Relaxed structures: Immm Nb3B4(001) on P63mc AlN(10-10)

3 cells of Nb3B4(001) on 2 of AlN(10-10), with [100] along [1-210]; the film is strained by +0.5% and −1.3% in the plane and +0.2% along its normal. The learned potential PET-MAD placed the film on the substrate, for up to three pairs of terminations. DFT then relaxed up to 6 Å on each side of the interface, with the rest of the substrate held and the rest of the film rigid, and the same atoms of each slab alone.

The interface (28 Al, 24 B, 28 N and 18 Nb atoms), relaxed in r2SCAN+rVV10:
98
Lattice="3.1016 0 0 0 9.9436 0 0 0 44.8" pbc="T T F"
N 3.1 3.088 6.88
N 3.1 8.06 6.88
Al 3.099 4.838 7.077
Al 3.099 9.81 7.077
Al 1.55 2.504 7.646
Al 1.55 7.476 7.646
N 1.548 0.605 7.71
N 1.548 5.576 7.71
N 1.55 3.065 9.52
N 1.55 8.037 9.52
Al 1.55 4.949 9.556
Al 1.55 9.921 9.556
N 3.1 0.586 10.406
Al 3.1 2.49 10.402
N 3.1 5.558 10.406
Al 3.1 7.461 10.402
N 0 3.066 12.2
Al 0 4.963 12.2
N 0 8.038 12.2
Al 0 9.935 12.2
N 1.551 0.58 13.096
Al 1.551 2.478 13.096
N 1.551 5.552 13.096
Al 1.551 7.449 13.096
N 1.551 3.066 14.886
Al 1.551 4.963 14.886
N 1.551 8.038 14.886
Al 1.551 9.935 14.886
N 0 0.58 15.782
Al 0 2.478 15.782
N 0 5.552 15.782
Al 0 7.449 15.782
N 0 3.066 17.573
Al 0 4.963 17.573
N 0 8.038 17.573
Al 0 9.935 17.573
N 1.551 0.58 18.468
Al 1.551 2.478 18.468
N 1.551 5.552 18.468
Al 1.551 7.449 18.468
N 1.551 3.062 20.229
Al 1.551 4.971 20.24
N 1.551 8.038 20.288
Al 1.551 9.922 20.288
Al 0 2.424 21.093
N 0 5.6 21.117
N 0 0.533 21.213
Al 0 7.495 21.212
N 0 3.082 22.788
Al 0 4.901 22.817
Al 0 0.046 23.095
N 0 8.024 23.093
Al 1.551 2.713 23.779
N 1.551 5.297 23.818
N 1.55 0.834 23.932
Al 1.55 7.189 23.949
Nb 3.101 4.882 25.69
Nb 3.101 1.286 25.762
Nb 3.101 8.113 25.936
B 1.55 3.095 26.42
B 1.55 6.412 26.61
B 1.55 9.725 26.68
B 3.101 3.102 27.336
B 3.101 6.395 27.492
B 3.101 9.739 27.552
Nb 1.55 1.467 28.417
Nb 1.55 4.733 28.399
Nb 1.55 8.061 28.44
B 3.101 3.1 29.289
B 3.101 6.392 29.33
B 3.101 9.739 29.351
B 1.55 3.099 30.255
B 1.55 6.392 30.281
B 1.55 9.736 30.294
Nb 3.101 1.438 31.025
Nb 3.101 4.753 31.025
Nb 3.101 8.067 31.025
Nb 1.55 3.095 32.861
Nb 1.55 6.41 32.861
Nb 1.55 9.724 32.861
B 3.099 1.438 33.593
B 3.099 4.753 33.593
B 3.099 8.068 33.593
B 1.547 1.437 34.545
B 1.547 4.752 34.545
B 1.547 8.066 34.545
Nb 3.098 3.094 35.448
Nb 3.098 6.409 35.448
Nb 3.098 9.723 35.448
B 1.548 1.436 36.353
B 1.548 4.751 36.353
B 1.548 8.065 36.353
B 3.099 1.434 37.291
B 3.099 4.749 37.291
B 3.099 8.063 37.291
Nb 1.548 3.095 38
Nb 1.548 6.409 38
Nb 1.548 9.724 38

The strained slab of Immm Nb3B4(001) alone (24 B and 18 Nb atoms), relaxed in r2SCAN+rVV10:
42
Lattice="3.1016 0 0 0 9.9436 0 0 0 25.6" pbc="T T F"
Nb 3.101 1.372 6.705
Nb 3.101 4.686 6.705
Nb 3.101 8.001 6.705
B 1.55 3.029 7.415
B 1.55 6.343 7.415
B 1.55 9.658 7.415
B 3.101 3.029 8.318
B 3.101 6.344 8.318
B 3.101 9.658 8.318
Nb 1.55 1.372 9.263
Nb 1.55 4.686 9.263
Nb 1.55 8.001 9.263
B 3.101 3.029 10.177
B 3.101 6.344 10.177
B 3.101 9.658 10.177
B 1.55 3.029 11.127
B 1.55 6.344 11.127
B 1.55 9.658 11.127
Nb 3.101 1.372 11.882
Nb 3.101 4.686 11.882
Nb 3.101 8.001 11.882
Nb 1.55 3.029 13.717
Nb 1.55 6.343 13.717
Nb 1.55 9.658 13.717
B 3.099 1.372 14.449
B 3.099 4.687 14.449
B 3.099 8.001 14.449
B 1.547 1.371 15.402
B 1.547 4.685 15.402
B 1.547 8 15.402
Nb 3.098 3.028 16.305
Nb 3.098 6.342 16.305
Nb 3.098 9.657 16.305
B 1.548 1.37 17.21
B 1.548 4.684 17.21
B 1.548 7.999 17.21
B 3.099 1.368 18.148
B 3.099 4.683 18.148
B 3.099 7.997 18.148
Nb 1.548 3.028 18.857
Nb 1.548 6.343 18.857
Nb 1.548 9.657 18.857
